Relaxed point defects in TlInSe2 (R-3m)

Each is one defect in a periodic cell, named by the atoms that it adds and removes. Nearby atoms may have rearranged, and its site needn't be the most stable one. Unless it was free, the lattice is the bulk crystal's, which may come from another functional.

One Se vacancy (In12Se23Tl12, charge +2), relaxed in r2SCAN+rVV10:
47
Lattice="-8.037 2.3201 -7.6314 -2.0092 -8.1202 -7.6314 -10.0462 1.16 7.6314" pbc="T T T"
Se -11.968 -4.691 -12.795
In -10.04 -3.247 -11.606
Se -6.079 -5.801 -9.988
Se -8.058 -2.354 -9.995
Se -11.998 -2.336 -9.887
Tl -11.938 -4.708 -7.552
Tl -4.044 -4.68 -7.642
Tl -16.101 -4.627 -7.633
Tl -9.989 -1.155 -7.641
Tl -6.082 -1.148 -7.638
Tl -8.058 -4.637 -7.498
Se -14.03 -3.52 -5.416
Se -12.134 -0.047 -5.384
Se -8.007 -6.956 -5.314
Se -18.154 -3.521 -5.269
Se -10.037 -3.451 -5.304
Se -6.049 -3.489 -5.31
Se -8.04 0.106 -5.153
In -5.826 1.052 -3.966
In -16.079 -2.32 -3.888
In -10.251 1.045 -3.906
In -14.043 -5.797 -3.818
In -10.045 -5.798 -3.804
In -6.016 -5.791 -3.772
In -12.084 -2.351 -3.806
In -8.025 -2.312 -3.768
In -4.02 -2.322 -3.757
In -14.109 1.16 -3.821
Se -12.072 -4.629 -2.285
Se -8.046 -4.642 -2.285
Se -14.117 -1.18 -2.319
Se -2.012 -1.159 -2.304
Se -10.042 -1.136 -2.273
Se -6.012 -1.107 -2.252
Se -16.071 2.303 -2.293
Se -12.033 2.319 -2.279
Tl -6.055 -3.498 -0.073
Tl -12.045 0.009 -0.129
Tl -10.054 -3.514 -0.001
Tl -3.983 0.046 -0.008
Tl -8.032 0.153 0.067
Se -8.053 -2.265 2.204
Se -12.085 -2.217 2.214
Se -13.995 1.085 2.22
Se -10.033 1.169 2.302
In -10.033 -1.14 3.807
Tl -10.059 1.148 7.601

One Se vacancy (In12Se23Tl12, charge -2), relaxed in r2SCAN+rVV10:
47
Lattice="-8.037 2.3201 -7.6314 -2.0092 -8.1202 -7.6314 -10.0462 1.16 7.6314" pbc="T T T"
In -9.979 -3.794 -11.2
Se -12.37 -2.221 -9.768
Se -5.885 -5.641 -9.744
Se -7.834 -2.26 -9.743
Tl -11.481 -4.729 -8.49
Tl -8 -4.613 -7.657
Tl -10.075 -1.239 -7.714
Tl -14.339 -1.309 -7.606
Tl -15.956 -4.727 -7.537
Tl -19.999 -4.575 -7.513
Se -4.136 -7.017 -5.453
Se -17.916 -3.378 -5.475
Se -12.251 -0.111 -5.492
Se -8.148 -0.086 -5.466
Se -6.103 -3.532 -5.403
Se -8.082 -6.992 -5.321
Se -14.04 -3.567 -5.274
Se -10.102 -3.495 -5.321
In -10.262 1.037 -4.222
In -10.102 -5.828 -3.841
In -6.095 -5.81 -3.826
In -12.079 -2.369 -3.824
In -8.075 -2.375 -3.837
In -15.996 -2.267 -3.803
In -14.123 1.172 -3.831
In -14.048 -5.797 -3.703
In -4.004 -2.314 -3.743
In -6.253 1.359 -3.616
Se -10.023 -1.006 -2.386
Se -11.923 2.258 -2.378
Se -8.176 -4.712 -2.305
Se -13.966 -1.097 -2.294
Se -12.02 -4.616 -2.221
Se -16.034 2.346 -2.22
Se -6.095 -1.491 -2.15
Se -1.986 -1.143 -2.137
Tl -7.79 0.582 -0.922
Tl -4.099 0.037 -0.079
Tl -13.969 -3.394 0.024
Tl -15.964 0.049 0.029
Tl -10.079 -3.326 0.102
Tl -12.024 0.008 0.203
Se -8.103 -2.245 2.352
Se -10.082 1.143 2.354
Se -14.115 1.186 2.54
Se -12.061 -2.393 2.561
In -10.037 -1.138 3.928

One Se vacancy (In12Se23Tl12, charge +1, atomic moments summing to 0.5 μB), relaxed in r2SCAN+rVV10:
47
Lattice="-8.037 2.3201 -7.6314 -2.0092 -8.1202 -7.6314 -10.0462 1.16 7.6314" pbc="T T T"
In -10.046 -3.275 -11.608
Se -6.089 -5.804 -9.988
Se -8.071 -2.365 -9.988
Se -11.995 -2.344 -9.861
Tl -11.944 -4.696 -7.568
Tl -4.029 -4.652 -7.642
Tl -16.117 -4.649 -7.634
Tl -9.946 -1.163 -7.642
Tl -6.05 -1.155 -7.642
Tl -8.024 -4.622 -7.46
Se -14.026 -3.529 -5.425
Se -12.136 -0.044 -5.384
Se -8.012 -6.958 -5.309
Se -18.133 -3.511 -5.332
Se -10.036 -3.456 -5.306
Se -6.028 -3.476 -5.31
Se -3.929 -7.013 -5.234
Se -8.037 0.101 -5.215
In -5.848 1.064 -3.973
In -16.086 -2.322 -3.894
In -10.233 1.057 -3.922
In -14.05 -5.804 -3.816
In -10.046 -5.799 -3.801
In -6.001 -5.796 -3.769
In -12.082 -2.348 -3.807
In -8.027 -2.3 -3.761
In -14.103 1.156 -3.815
In -4.033 -2.326 -3.717
Se -8.062 -4.653 -2.27
Se -12.086 -4.639 -2.29
Se -14.121 -1.185 -2.316
Se -2.018 -1.163 -2.282
Se -10.066 -1.121 -2.278
Se -16.087 2.296 -2.299
Se -12.034 2.295 -2.283
Se -6.023 -1.092 -2.23
Tl -6.067 -3.505 -0.081
Tl -12.045 0.006 -0.113
Tl -10.076 -3.515 -0.002
Tl -0.01 -0.008 -0.004
Tl -3.974 0.093 -0.015
Tl -8.026 0.144 0.054
Se -8.057 -2.258 2.2
Se -12.085 -2.208 2.244
Se -13.987 1.08 2.248
Se -10.029 1.171 2.309
In -10.044 -1.145 3.812

One Se vacancy (In12Se23Tl12, charge -1, atomic moments summing to 0.6 μB), relaxed in r2SCAN+rVV10:
47
Lattice="-8.037 2.3201 -7.6314 -2.0092 -8.1202 -7.6314 -10.0462 1.16 7.6314" pbc="T T T"
In -9.959 -3.784 -11.239
Se -5.964 -5.693 -9.801
Se -12.273 -2.251 -9.765
Se -7.904 -2.299 -9.792
Tl -11.503 -4.749 -8.401
Tl -10.043 -1.196 -7.682
Tl -15.967 -4.733 -7.561
Tl -20.027 -4.588 -7.562
Tl -8.005 -4.61 -7.631
Se -17.947 -3.405 -5.482
Se -12.224 -0.095 -5.462
Se -4.073 -7.004 -5.368
Se -6.098 -3.525 -5.361
Se -8.092 -0.019 -5.359
Se -8.064 -6.99 -5.309
Se -14.051 -3.556 -5.303
Se -10.091 -3.477 -5.31
In -10.259 1.04 -4.149
In -14.052 -5.809 -3.753
In -10.097 -5.823 -3.836
In -6.086 -5.808 -3.797
In -12.091 -2.369 -3.824
In -8.072 -2.367 -3.803
In -16.014 -2.274 -3.836
In -14.131 1.162 -3.832
In -4.006 -2.325 -3.747
In -6.18 1.356 -3.685
Se -8.152 -4.701 -2.28
Se -14.003 -1.117 -2.292
Se -10.025 -1.02 -2.339
Se -11.931 2.264 -2.341
Se -12.049 -4.619 -2.236
Se -6.076 -1.376 -2.158
Se -1.998 -1.147 -2.178
Se -16.055 2.327 -2.237
Tl -7.821 0.602 -0.863
Tl -6.231 -3.582 0
Tl -14.004 -3.416 0.024
Tl -16.002 0.027 0.018
Tl -4.056 0.042 -0.043
Tl -10.087 -3.338 0.08
Tl -12.024 -0.002 0.162
Se -8.104 -2.259 2.323
Se -10.07 1.148 2.318
Se -12.083 -2.427 2.523
Se -14.139 1.171 2.498
In -10.057 -1.144 3.882

One Tl vacancy (In12Se24Tl11, charge -1), relaxed in r2SCAN+rVV10:
47
Lattice="-8.037 2.3201 -7.6314 -2.0092 -8.1202 -7.6314 -10.0462 1.16 7.6314" pbc="T T T"
In -10.046 -3.489 -11.448
Se -10.048 -5.801 -9.898
Se -6.022 -5.809 -9.929
Se -12.035 -2.303 -9.918
Se -8.039 -2.31 -9.93
Tl -16.176 -4.629 -7.634
Tl -12.065 -4.617 -7.633
Tl -8.019 -4.63 -7.618
Tl -14.057 -1.162 -7.633
Tl -9.999 -1.064 -7.635
Se -8.013 -6.964 -5.359
Se -14.079 -3.487 -5.358
Se -10.037 -3.462 -5.356
Se -3.985 -6.98 -5.337
Se -18.107 -3.497 -5.315
Se -5.992 -3.463 -5.349
Se -12.067 -0.013 -5.303
Se -8.036 0.034 -5.34
In -14.044 -5.799 -3.822
In -10.04 -5.798 -3.83
In -5.979 -5.803 -3.85
In -12.068 -2.359 -3.789
In -16.103 -2.338 -3.836
In -8.013 -2.28 -3.849
In -3.982 -2.3 -3.805
In -14.101 1.164 -3.796
In -10.041 1.16 -3.811
In -6.037 1.161 -3.815
Se -12.045 -4.672 -2.3
Se -8.013 -4.627 -2.343
Se -14.089 -1.174 -2.298
Se -10.045 -1.175 -2.288
Se -6.005 -1.153 -2.283
Se -1.974 -1.145 -2.331
Se -16.095 2.34 -2.312
Se -12.069 2.326 -2.291
Tl -14.015 -3.559 -0.008
Tl -10.082 -3.576 0
Tl -12.065 -0.006 -0.018
Tl -8.019 -0.019 -0.001
Tl -3.903 -0.013 -0.006
Tl -16.113 0.082 -0.002
Se -12.043 -2.326 2.283
Se -8.043 -2.335 2.269
Se -14.058 1.173 2.288
Se -10.035 1.164 2.253
In -10.035 -1.15 3.801

One interstitial Se atom (In12Se25Tl12, charge -2), loosely relaxed in r2SCAN+rVV10:
49
Lattice="-8.037 2.3201 -7.6314 -2.0092 -8.1202 -7.6314 -10.0462 1.16 7.6314" pbc="T T T"
Se -12.057 -4.595 -12.666
In -10.017 -3.426 -11.305
Se -5.96 -5.708 -10.144
Se -7.911 -2.302 -9.956
Se -9.909 -5.712 -9.794
Se -11.996 -2.236 -9.698
Tl -3.825 -5.806 -7.996
Tl -9.881 -1.096 -7.657
Tl -16.168 -4.739 -7.609
Tl -11.979 -4.657 -7.638
Tl -7.505 -4.474 -7.648
Tl -8.001 2.149 -7.395
Se -14.089 -3.457 -5.572
Se -11.892 0.122 -5.516
Se -7.959 -6.865 -5.364
Se -18.139 -3.42 -5.367
Se -9.943 -3.416 -5.446
Se -8.027 0.044 -5.147
Se -6.149 -3.399 -4.935
In -12.016 -2.225 -4.087
In -14.055 -5.776 -4.006
In -10.046 -5.78 -3.976
In -16.035 -2.226 -3.985
In -14.063 1.255 -4.01
In -6.008 1.208 -3.796
In -3.997 -2.266 -3.688
In -6.049 -5.747 -3.553
In -10 1.232 -3.641
In -8.091 -2.303 -3.547
Se -13.999 -0.993 -2.658
Se -12 -4.514 -2.615
Se -1.984 -1.017 -2.288
Se -10.116 -1.12 -2.247
Se -12.106 2.323 -2.202
Se -8.178 -4.704 -2.083
Se -5.962 -1.018 -2.12
Tl -10.274 -3.47 0.023
Tl -6.075 -3.389 0.001
Tl -12.319 -0.276 0.031
Tl -4.014 0.031 -0.007
Tl -8.046 0.093 -0.021
Tl -16.203 0.183 -0.03
Se -14.602 -2.18 0.149
Se -8.151 -2.262 2.106
Se -10.092 1.148 2.17
Se -14.127 1.116 2.306
Se -12.065 -2.313 2.465
In -10.077 -1.121 3.805
Se -8.082 0.069 5.19

One interstitial Se atom (In12Se25Tl12, charge -1, atomic moments summing to 0.6 μB), loosely relaxed in r2SCAN+rVV10:
49
Lattice="-8.037 2.3201 -7.6314 -2.0092 -8.1202 -7.6314 -10.0462 1.16 7.6314" pbc="T T T"
Se -12.029 -4.685 -12.701
In -10.029 -3.445 -11.304
Se -5.977 -5.761 -10.076
Se -7.957 -2.271 -9.935
Se -9.928 -5.746 -9.768
Se -12.013 -2.258 -9.772
Tl -3.921 -5.599 -7.894
Tl -7.694 -4.495 -7.7
Tl -10.007 -1.079 -7.658
Tl -6.379 -0.695 -7.672
Tl -16.142 -4.623 -7.599
Tl -12.015 -4.637 -7.641
Tl -8.034 2.269 -7.392
Se -14.062 -3.449 -5.491
Se -7.933 -6.905 -5.392
Se -9.935 -3.416 -5.448
Se -11.987 0.064 -5.369
Se -18.132 -3.445 -5.302
Se -5.974 -3.465 -5.158
Se -8.097 0.063 -5.145
In -14.04 -5.768 -3.986
In -10.005 -5.771 -3.996
In -11.985 -2.304 -3.968
In -16.049 -2.276 -3.905
In -14.06 1.227 -3.911
In -3.961 -2.279 -3.761
In -6.027 1.173 -3.782
In -6.013 -5.789 -3.659
In -8.023 -2.311 -3.708
In -10.046 1.19 -3.579
Se -11.979 -4.604 -2.513
Se -14.01 -1.138 -2.494
Se -1.955 -1.054 -2.34
Se -8.082 -4.648 -2.24
Se -10.065 -1.185 -2.236
Se -5.964 -1.102 -2.217
Se -12.127 2.326 -2.175
Tl -10.142 -3.49 0.022
Tl -6.05 -3.418 0.003
Se -14.807 -1.832 0
Tl -8.004 0.017 -0.018
Tl -4.002 -0.047 0.003
Tl -12.213 -0.157 0.083
Se -8.061 -2.301 2.205
Se -10.049 1.148 2.168
Se -14.11 1.164 2.277
Se -12.048 -2.354 2.388
In -10.04 -1.134 3.768
Se -8.031 0.097 5.186

One interstitial Tl atom (In12Se24Tl13, charge +3), loosely relaxed in r2SCAN+rVV10:
49
Lattice="-8.037 2.3201 -7.6314 -2.0092 -8.1202 -7.6314 -10.0462 1.16 7.6314" pbc="T T T"
In -10.163 -3.534 -11.063
Se -6.036 -5.733 -9.931
Se -10.005 -5.833 -9.838
Se -8 -2.337 -9.824
Se -12.149 -2.581 -9.578
Tl -15.932 -4.313 -7.788
Tl -2.111 -8.091 -7.694
Tl -7.874 -4.588 -7.531
Tl -10.009 -1.153 -7.539
Tl -12.094 -4.904 -7.393
Tl -14.17 -1.103 -7.392
Se -10.063 -3.518 -5.454
Se -18.097 -3.238 -5.46
Se -8.112 -6.97 -5.421
Se -12.044 0.034 -5.432
Se -7.959 0.082 -5.372
Se -3.987 -6.916 -5.271
Se -14.001 -3.419 -5.321
Se -5.709 -3.309 -5.17
In -6.047 -5.818 -3.981
In -8.036 -2.268 -4.019
In -12.047 -2.281 -3.896
In -10.03 1.191 -3.937
In -10.032 -5.779 -3.825
In -14.099 -5.681 -3.767
In -16.059 -2.287 -3.813
In -14.015 1.164 -3.824
In -6.053 1.176 -3.704
In -4.47 -2.553 -2.894
Se -7.928 -4.544 -2.545
Se -2.195 -1.281 -2.465
Se -10.05 -1.126 -2.48
Se -12.06 2.339 -2.387
Se -11.991 -4.596 -2.285
Se -14.02 -1.146 -2.299
Se -15.968 2.432 -2.153
Se -6.282 -0.988 -2.074
Tl -11.899 0.104 -0.596
Tl -9.753 -3.401 -0.409
Tl -13.943 -3.477 -0.111
Tl -15.962 0.078 -0.048
Tl -4.011 0.075 0.086
Tl -8.268 0.027 0.218
Se -11.439 -3.264 2.102
Tl -12.866 -0.808 2.127
Se -14.193 1.684 2.141
Se -8.003 -2.23 2.423
Se -10.173 1.03 2.504
In -9.845 -1.173 4.103

One interstitial Tl atom (In12Se24Tl13, charge +1), loosely relaxed in r2SCAN+rVV10:
49
Lattice="-8.037 2.3201 -7.6314 -2.0092 -8.1202 -7.6314 -10.0462 1.16 7.6314" pbc="T T T"
In -10.062 -3.509 -11.387
Se -6.003 -5.754 -9.983
Se -7.97 -2.335 -9.964
Se -10.022 -5.787 -9.872
Se -12.049 -2.352 -9.812
Tl -3.927 -5.292 -7.883
Tl -6.508 -0.733 -7.862
Tl -10.061 -1.157 -7.653
Tl -16.108 -4.726 -7.608
Tl -20.039 -4.604 -7.59
Tl -12 -4.624 -7.592
Tl -7.925 -4.582 -7.647
Tl -14.116 -1.186 -7.611
Se -14.085 -3.54 -5.463
Se -7.986 -6.947 -5.389
Se -10.006 -3.441 -5.393
Se -12.009 0.025 -5.435
Se -18.105 -3.488 -5.322
Se -4.02 -6.977 -5.237
Se -6.079 -3.51 -5.173
Se -8.059 0.004 -5.24
In -12.071 -2.314 -3.957
In -14.067 1.145 -3.955
In -14.042 -5.8 -3.854
In -9.997 -5.766 -3.936
In -16.055 -2.31 -3.939
In -10.05 1.162 -3.776
In -6.067 1.159 -3.766
In -6.032 -5.804 -3.734
In -8.045 -2.32 -3.733
In -4.008 -2.316 -3.556
Se -14.061 -1.156 -2.527
Se -12.01 -4.634 -2.447
Se -16.05 2.367 -2.446
Se -8.095 -4.67 -2.254
Se -10.089 -1.182 -2.315
Se -12.101 2.302 -2.313
Se -6.052 -1.136 -2.187
Se -1.924 -1.105 -2.23
Tl -11.64 0.249 -0.145
Tl -10.151 -3.454 0.025
Tl -7.992 0.036 0.035
Tl -4.028 -0.023 -0.014
Tl -14.167 -1.243 0.602
Se -8.1 -2.312 2.177
Se -10.045 1.15 2.266
Se -12.085 -2.326 2.441
Se -14.094 1.128 2.425
In -10.031 -1.148 3.797

One interstitial In atom (In13Se24Tl12, charge +3), loosely relaxed in r2SCAN+rVV10:
49
Lattice="-8.037 2.3201 -7.6314 -2.0092 -8.1202 -7.6314 -10.0462 1.16 7.6314" pbc="T T T"
In -10.129 -3.592 -11.452
Se -6.07 -5.969 -10.009
Se -12.054 -2.348 -9.96
Se -8.199 -2.282 -10.004
Se -10.103 -5.826 -9.826
Tl -4.046 -5.279 -7.889
Tl -6.586 -0.85 -7.878
Tl -7.994 -4.622 -7.664
Tl -20.034 -4.603 -7.579
Tl -16.055 -4.564 -7.61
Tl -12.08 -4.49 -7.559
Tl -14.115 -1.193 -7.584
Tl -10.229 -1.082 -7.559
Se -7.975 -6.966 -5.409
Se -10.017 -3.425 -5.402
Se -5.935 -3.421 -5.438
Se -4.04 -7.067 -5.312
Se -18.119 -3.507 -5.291
Se -8.145 0.034 -5.301
Se -14.088 -3.39 -5.157
Se -16.005 -0.066 -5.158
Se -12.16 -0.061 -5.128
In -13.974 -5.785 -3.867
In -5.985 -5.806 -3.893
In -9.944 -5.743 -3.906
In -8.03 -2.278 -3.874
In -6.175 1.145 -3.81
In -16.166 -2.376 -3.668
In -11.996 -2.367 -3.725
In -10.101 1.132 -3.715
In -14.076 1.238 -3.727
In -3.996 -2.297 -3.558
Se -7.946 -4.591 -2.449
Se -1.92 -1.111 -2.356
Se -11.944 -4.656 -2.299
Se -10.004 -1.225 -2.265
Se -6.061 -1.142 -2.314
Se -16.032 2.431 -2.299
Se -12.089 2.402 -2.275
Se -14.099 -1.176 -1.898
Tl -11.529 0.32 -0.205
Tl -9.963 -3.511 0.02
Tl -4.041 -0.208 0.077
Tl -7.93 -0.091 0.074
In -14.024 -1.152 0.772
Se -12.097 -2.316 2.166
Se -14.088 1.103 2.172
Se -9.957 1.208 2.279
In -9.984 -1.095 3.771

One interstitial In atom (In13Se24Tl12, charge +1), relaxed in r2SCAN+rVV10:
49
Lattice="-8.037 2.3201 -7.6314 -2.0092 -8.1202 -7.6314 -10.0462 1.16 7.6314" pbc="T T T"
In -10.062 -3.515 -11.384
Se -5.984 -5.765 -9.99
Se -7.972 -2.314 -9.97
Se -10.019 -5.786 -9.861
Se -12.043 -2.359 -9.803
Tl -7.904 -4.571 -7.652
Tl -16.121 -4.72 -7.62
Tl -20.042 -4.605 -7.578
Tl -12.014 -4.642 -7.591
Tl -14.115 -1.184 -7.611
Tl -10.034 -1.141 -7.642
Se -14.099 -3.532 -5.468
Se -7.967 -6.944 -5.406
Se -9.993 -3.43 -5.409
Se -12.01 0.025 -5.427
Se -18.107 -3.491 -5.315
Se -4.024 -6.972 -5.231
Se -6.086 -3.513 -5.159
Se -8.057 -0.001 -5.238
In -9.995 -5.769 -3.985
In -12.072 -2.312 -3.958
In -14.07 1.142 -3.957
In -14.035 -5.799 -3.881
In -16.052 -2.311 -3.917
In -10.044 1.164 -3.772
In -6.073 1.16 -3.765
In -6.028 -5.817 -3.724
In -8.056 -2.307 -3.725
In -4.002 -2.309 -3.478
Se -11.994 -4.64 -2.483
Se -14.05 -1.151 -2.514
Se -16.049 2.382 -2.478
Se -8.094 -4.666 -2.265
Se -10.096 -1.176 -2.297
Se -1.897 -1.092 -2.251
Se -12.099 2.291 -2.298
Se -6.056 -1.125 -2.178
Tl -13.918 -4.038 -0.284
Tl -16.456 0.427 -0.259
Tl -11.783 0.162 -0.183
Tl -10.153 -3.468 0.017
Tl -8.01 0.029 0.038
Tl -3.997 -0.004 -0.001
In -14.222 -1.272 0.792
Se -8.101 -2.328 2.17
Se -10.069 1.138 2.216
Se -12.123 -2.32 2.43
Se -14.109 1.095 2.409
In -10.026 -1.144 3.771

One interstitial In atom (In13Se24Tl12, charge +2, atomic moments summing to 0.7 μB), relaxed in r2SCAN+rVV10:
49
Lattice="-8.037 2.3201 -7.6314 -2.0092 -8.1202 -7.6314 -10.0462 1.16 7.6314" pbc="T T T"
In -10.097 -3.555 -11.401
Se -6.035 -5.868 -9.963
Se -8.088 -2.305 -9.954
Se -12.062 -2.363 -9.879
Se -10.082 -5.82 -9.846
Tl -3.993 -5.189 -7.87
Tl -6.471 -0.835 -7.853
Tl -20.028 -4.597 -7.582
Tl -16.08 -4.636 -7.604
Tl -12.053 -4.56 -7.55
Tl -7.978 -4.61 -7.625
Tl -14.114 -1.191 -7.585
Tl -10.143 -1.119 -7.597
Se -7.989 -6.956 -5.39
Se -10.019 -3.44 -5.386
Se -4.023 -7.011 -5.295
Se -18.102 -3.493 -5.273
Se -14.089 -3.47 -5.301
Se -5.988 -3.454 -5.309
Se -12.094 -0.025 -5.281
Se -8.091 0.018 -5.287
In -9.98 -5.758 -3.912
In -14.012 -5.798 -3.842
In -6.005 -5.805 -3.834
In -16.1 -2.337 -3.769
In -12.059 -2.334 -3.81
In -8.037 -2.298 -3.82
In -10.078 1.146 -3.762
In -14.08 1.17 -3.818
In -6.123 1.15 -3.771
In -3.994 -2.306 -3.516
Se -11.99 -4.645 -2.352
Se -8.016 -4.631 -2.362
Se -16.045 2.392 -2.356
Se -14.09 -1.168 -2.259
Se -10.053 -1.202 -2.291
Se -1.915 -1.107 -2.271
Se -12.098 2.347 -2.301
Se -6.071 -1.144 -2.244
Tl -11.608 0.275 -0.193
Tl -10.046 -3.489 0.027
Tl -4.031 -0.111 0.038
Tl -7.968 -0.044 0.076
In -14.039 -1.164 0.77
Se -8.038 -2.351 2.33
Se -12.084 -2.318 2.346
Se -14.085 1.119 2.336
Se -10.01 1.176 2.279
In -10.011 -1.122 3.799

Se in place of one Tl atom (In12Se25Tl11, charge +1), relaxed in r2SCAN+rVV10:
48
Lattice="-8.037 2.3201 -7.6314 -2.0092 -8.1202 -7.6314 -10.0462 1.16 7.6314" pbc="T T T"
In -10.054 -3.507 -11.412
Se -10.088 -5.825 -9.867
Se -6.047 -5.813 -9.872
Se -12.099 -2.343 -9.875
Se -8.054 -2.333 -9.867
Tl -9.95 -1.112 -7.699
Tl -8.057 -4.667 -7.646
Tl -16.107 -4.59 -7.563
Tl -12.108 -4.64 -7.633
Tl -4.062 -4.613 -7.572
Tl -6.033 -1.208 -7.576
Se -12.002 0.031 -5.509
Se -8.049 -7.021 -5.35
Se -3.964 -6.959 -5.355
Se -10.095 -3.472 -5.36
Se -8.002 0.043 -5.358
Se -6.067 -3.503 -5.309
Se -18.036 -3.457 -5.224
Se -13.992 -3.512 -5.168
In -9.99 -5.774 -3.972
In -12.031 -2.133 -3.969
In -13.886 1.075 -3.958
In -9.996 1.184 -3.858
In -14.162 -5.894 -3.778
In -5.987 -5.831 -3.841
In -4.066 -2.354 -3.812
In -8.04 -2.272 -3.837
In -6.052 1.164 -3.779
In -16.074 -2.326 -3.736
Se -8.111 -4.679 -2.364
Se -10.103 -1.188 -2.352
Se -2.135 -1.231 -2.295
Se -14.015 -1.132 -2.28
Se -12.11 2.283 -2.349
Se -6.064 -1.179 -2.242
Se -12.132 -4.862 -2.139
Se -16.309 2.409 -2.108
Se -11.504 -6.603 -0.66
Tl -6.103 -3.518 -0.052
Tl -3.92 0.068 -0.068
Tl -8.067 -0.051 0.006
Tl -12.022 0.011 0.013
Tl -10.008 -3.56 0.067
Se -12.077 -2.356 2.301
Se -14.103 1.146 2.298
Se -10.058 1.151 2.398
Se -8.035 -2.241 2.483
In -10.172 -1.192 3.867

Se in place of one In atom (In11Se25Tl12, charge +1), relaxed in r2SCAN+rVV10:
48
Lattice="-8.037 2.3201 -7.6314 -2.0092 -8.1202 -7.6314 -10.0462 1.16 7.6314" pbc="T T T"
In -10.053 -3.474 -11.451
Se -10.051 -5.804 -9.954
Se -6.009 -5.804 -9.908
Se -12.094 -2.33 -9.943
Se -8.03 -2.309 -9.904
Tl -12.078 -4.659 -7.662
Tl -8.026 -4.64 -7.658
Tl -16.048 -4.625 -7.602
Tl -10.042 -1.218 -7.636
Tl -8.044 2.318 -7.607
Se -4.038 -6.958 -5.366
Se -6.001 -3.469 -5.399
Se -12.074 -0.014 -5.397
Se -8.043 -0.017 -5.368
Se -8.111 -6.933 -5.338
Se -10.054 -3.56 -5.346
Se -18.072 -3.478 -5.313
Se -14.047 -3.475 -5.286
In -6.028 -5.802 -3.861
In -8.035 -2.32 -3.869
In -10.052 1.159 -3.855
In -14.055 -5.798 -3.774
Se -10.048 -5.804 -3.818
In -16.06 -2.317 -3.784
In -12.065 -2.306 -3.821
In -4.019 -2.322 -3.818
In -14.055 1.139 -3.818
In -6.02 1.148 -3.82
Se -8.081 -4.66 -2.364
Se -10.057 -1.169 -2.363
Se -12.073 2.312 -2.356
Se -11.977 -4.668 -2.294
Se -6.053 -1.188 -2.315
Se -16.059 2.401 -2.289
Se -2.032 -1.174 -2.245
Se -14.038 -1.148 -2.238
Tl -14.021 -3.514 -0.005
Tl -10.025 -3.469 0.027
Tl -6.065 -3.503 -0.005
Tl -12.015 0.017 -0.003
Tl -8.054 -0.014 -0.036
Tl -4.059 0.029 -0.004
Tl -16.073 0.055 -0.001
Se -12.025 -2.293 2.314
Se -8.023 -2.313 2.35
Se -14.018 1.169 2.308
Se -9.999 1.174 2.354
In -10.038 -1.164 3.863

Tl in place of one Se atom (In12Se23Tl13, charge +1), relaxed in r2SCAN+rVV10:
48
Lattice="-8.037 2.3201 -7.6314 -2.0092 -8.1202 -7.6314 -10.0462 1.16 7.6314" pbc="T T T"
In -10.123 -3.516 -11.478
Se -6.101 -5.811 -10.063
Se -8.037 -2.421 -9.835
Se -12.118 -2.321 -9.801
Tl -9.771 -5.82 -9.572
Tl -16.041 -4.656 -7.658
Tl -9.997 -1.179 -7.681
Tl -4.05 -4.59 -7.624
Tl -12.044 -4.65 -7.511
Tl -7.895 -4.63 -7.301
Se -18.04 -3.48 -5.479
Se -12.198 -0.05 -5.467
Se -4.129 -6.95 -5.428
Se -14.019 -3.486 -5.422
Se -8.05 0.119 -5.392
Se -8.056 -6.98 -5.265
Se -10.018 -3.48 -5.345
Se -5.998 -3.457 -5.245
In -5.781 1.078 -4.248
In -10.257 1.119 -4.139
In -12.063 -2.315 -3.869
In -14.022 -5.793 -3.85
In -10.076 -5.809 -3.788
In -16.094 -2.323 -3.823
In -8.035 -2.269 -3.83
In -14.094 1.149 -3.764
In -6.049 -5.796 -3.741
In -4.02 -2.334 -3.672
Se -10.024 -1.028 -2.435
Se -6.111 -0.94 -2.399
Se -12.082 -4.574 -2.308
Se -8.092 -4.612 -2.285
Se -14.038 -1.178 -2.301
Se -11.955 2.263 -2.326
Se -2.036 -1.13 -2.24
Se -16.096 2.303 -2.245
Tl -6.153 -3.344 -0.156
Tl -11.932 -0.113 -0.077
Tl -16.049 -0.047 -0.07
Tl -4.096 0.118 -0.063
Tl -12.068 -6.877 -0.024
Tl -10.091 -3.395 -0.002
Tl -8.036 -0.169 0.151
Se -13.866 1.024 2.181
Se -10.02 1.133 2.332
Se -12.07 -2.355 2.397
Se -8.079 -2.356 2.396
In -10.074 -1.218 3.922

Tl in place of one Se atom (In12Se23Tl13, charge +3), relaxed in r2SCAN+rVV10:
48
Lattice="-8.037 2.3201 -7.6314 -2.0092 -8.1202 -7.6314 -10.0462 1.16 7.6314" pbc="T T T"
In -10.041 -3.199 -11.692
Se -6.094 -5.792 -10.01
Se -8.058 -2.381 -10.01
Se -11.987 -2.349 -9.887
Tl -9.966 -5.766 -9.679
Tl -4.043 -4.661 -7.659
Tl -6.068 -1.162 -7.657
Tl -16.106 -4.645 -7.646
Tl -9.952 -1.166 -7.647
Tl -12.04 -4.629 -7.392
Tl -7.977 -4.597 -7.311
Se -12.175 -0.07 -5.459
Se -14.04 -3.522 -5.428
Se -8.011 -6.963 -5.31
Se -18.147 -3.519 -5.328
Se -10.043 -3.453 -5.308
Se -6.047 -3.492 -5.284
Se -3.943 -7.009 -5.213
Se -8.043 0.089 -5.205
In -5.779 1.021 -4.059
In -10.305 1.012 -4.013
In -16.096 -2.334 -3.895
In -14.052 -5.805 -3.819
In -10.052 -5.803 -3.798
In -6.011 -5.798 -3.751
In -12.091 -2.343 -3.817
In -8.025 -2.31 -3.752
In -14.102 1.146 -3.826
In -4.006 -2.316 -3.732
Se -14.113 -1.183 -2.355
Se -8.058 -4.651 -2.285
Se -12.086 -4.625 -2.305
Se -2.008 -1.16 -2.298
Se -10.032 -1.109 -2.3
Se -6.017 -1.096 -2.259
Se -16.071 2.289 -2.309
Se -12.002 2.307 -2.3
Tl -12.042 0.008 -0.171
Tl -6.056 -3.497 -0.138
Tl -10.072 -3.517 -0.015
Tl -3.974 0.09 -0.014
Tl -8.018 0.005 0.239
Se -8.058 -2.276 2.197
Se -12.09 -2.174 2.189
Se -13.955 1.055 2.187
Se -10.03 1.165 2.288
In -10.041 -1.15 3.813
Tl -10.056 1.15 7.576
